Relaxed crystal structures

Ti3N2 (Fddd), relaxed in r2SCAN:
{"group": "Fddd", "origin": 1, "cell": {"a": 8.429, "b": 5.963, "c": 17.934}, "sites": [["Ti", "16f", 0, 0.2385, 0], ["Ti", "32h", 0.0057, 0.2448, 0.1697], ["N", "16g", 0, 0, 0.0836], ["N", "16g", 0, 0, 0.2506]]}

Ti4N3 (I4132), relaxed in r2SCAN:
{"group": "I4_132", "cell": {"a": 8.452}, "sites": [["Ti", "8b", 0.875, 0.875, 0.875], ["Ti", "24g", 0.125, 0.1323, 0.3823], ["N", "24h", 0.125, 0.3728, 0.8772]]}

Ti5N4 (P-1), relaxed in r2SCAN:
{"group": "P-1", "cell": {"a": 5.181, "b": 5.17, "c": 7.941, "alpha": 109.1, "beta": 102.53, "gamma": 100.1}, "sites": [["Ti", "2i", 0.7296, 0.1042, 0.9447], ["Ti", "2i", 0.7397, 0.312, 0.3596], ["Ti", "2i", 0.2549, 0.0986, 0.4623], ["Ti", "2i", 0.2508, 0.5087, 0.2472], ["Ti", "2i", 0.7472, 0.6838, 0.1478], ["N", "2i", 0.4972, 0.2968, 0.0988], ["N", "2i", 0, 0.698, 0.3992], ["N", "2i", 0.5, 0.1014, 0.7008], ["N", "1c", 0, 0.5, 0], ["N", "1h", 0.5, 0.5, 0.5]]}

CuTi8N7 (P4332), relaxed in r2SCAN:
{"group": "P4_332", "cell": {"a": 8.648}, "sites": [["Ti", "8c", 0.3778, 0.3778, 0.3778], ["Ti", "24e", 0.1451, 0.3718, 0.1183], ["N", "4a", 0.125, 0.125, 0.125], ["N", "12d", 0.125, 0.6237, 0.6263], ["N", "12d", 0.125, 0.3766, 0.8734], ["Cu", "4b", 0.625, 0.625, 0.625]]}

CuTi32N28 (R32), relaxed in r2SCAN:
{"group": "R32", "cell": {"a": 12.045, "c": 14.744}, "sites": [["Cu", "3a", 0, 0, 0], ["Ti", "18f", 0.1792, 0.0933, 0.0901], ["Ti", "18f", 0.26, 0.755, 0.2519], ["Ti", "18f", 0.9104, 0.5788, 0.0765], ["Ti", "18f", 0.9944, 0.4916, 0.2536], ["Ti", "6c", 0, 0, 0.2487], ["Ti", "18f", 0.5814, 0.6629, 0.9164], ["N", "3b", 0, 0, 0.5], ["N", "9d", 0.2512, 0, 0], ["N", "9d", 0.5006, 0, 0], ["N", "9d", 0.7479, 0, 0], ["N", "9e", 0.2491, 0, 0.5], ["N", "9e", 0.5013, 0, 0.5], ["N", "18f", 0.0849, 0.1686, 0.1675], ["N", "18f", 0.9171, 0.8331, 0.3345]]}

Ti8N7 (P4332), relaxed in PBEsol:
{"group": "P4_332", "cell": {"a": 8.41}, "sites": [["Ti", "8c", 0.3768, 0.3768, 0.3768], ["Ti", "24e", 0.1371, 0.373, 0.122], ["N", "4a", 0.125, 0.125, 0.125], ["N", "12d", 0.125, 0.6265, 0.6235], ["N", "12d", 0.125, 0.3742, 0.8758]]}

Ti8N7 (C2/m), relaxed in r2SCAN:
{"group": "C2/m", "cell": {"a": 5.184, "b": 8.973, "c": 19.605, "beta": 95.09}, "sites": [["Ti", "4i", 0.6722, 0, 0.0655], ["Ti", "8j", 0.1947, 0.1747, 0.0632], ["Ti", "4i", 0.0779, 0, 0.1843], ["Ti", "8j", 0.555, 0.1754, 0.1865], ["Ti", "4i", 0.4213, 0, 0.3141], ["Ti", "8j", 0.9459, 0.1746, 0.3143], ["Ti", "4i", 0.8118, 0, 0.4354], ["Ti", "8j", 0.3122, 0.1667, 0.4371], ["N", "4g", 0, 0.3345, 0], ["N", "4i", 0.3746, 0, 0.1249], ["N", "8j", 0.8746, 0.1655, 0.1249], ["N", "8j", 0.749, 0.3341, 0.2498], ["N", "4i", 0.1219, 0, 0.3745], ["N", "8j", 0.6256, 0.1655, 0.3745], ["N", "2d", 0, 0.5, 0.5], ["N", "4h", 0, 0.1652, 0.5]]}

Ti8N7 (P-1), relaxed in r2SCAN:
{"group": "P-1", "cell": {"a": 5.185, "b": 5.17, "c": 5.985, "alpha": 106.87, "beta": 90.05, "gamma": 99.57}, "sites": [["Ti", "2i", 0.3907, 0.2592, 0.0655], ["Ti", "2i", 0.1281, 0.7394, 0.1922], ["Ti", "2i", 0.867, 0.2569, 0.3225], ["Ti", "2i", 0.6274, 0.7517, 0.4373], ["N", "2i", 0.7524, 0.5029, 0.1244], ["N", "2i", 0.4983, -0.0017, 0.2488], ["N", "2i", 0.2491, 0.4979, 0.3738], ["N", "1b", 0, 0, 0.5]]}
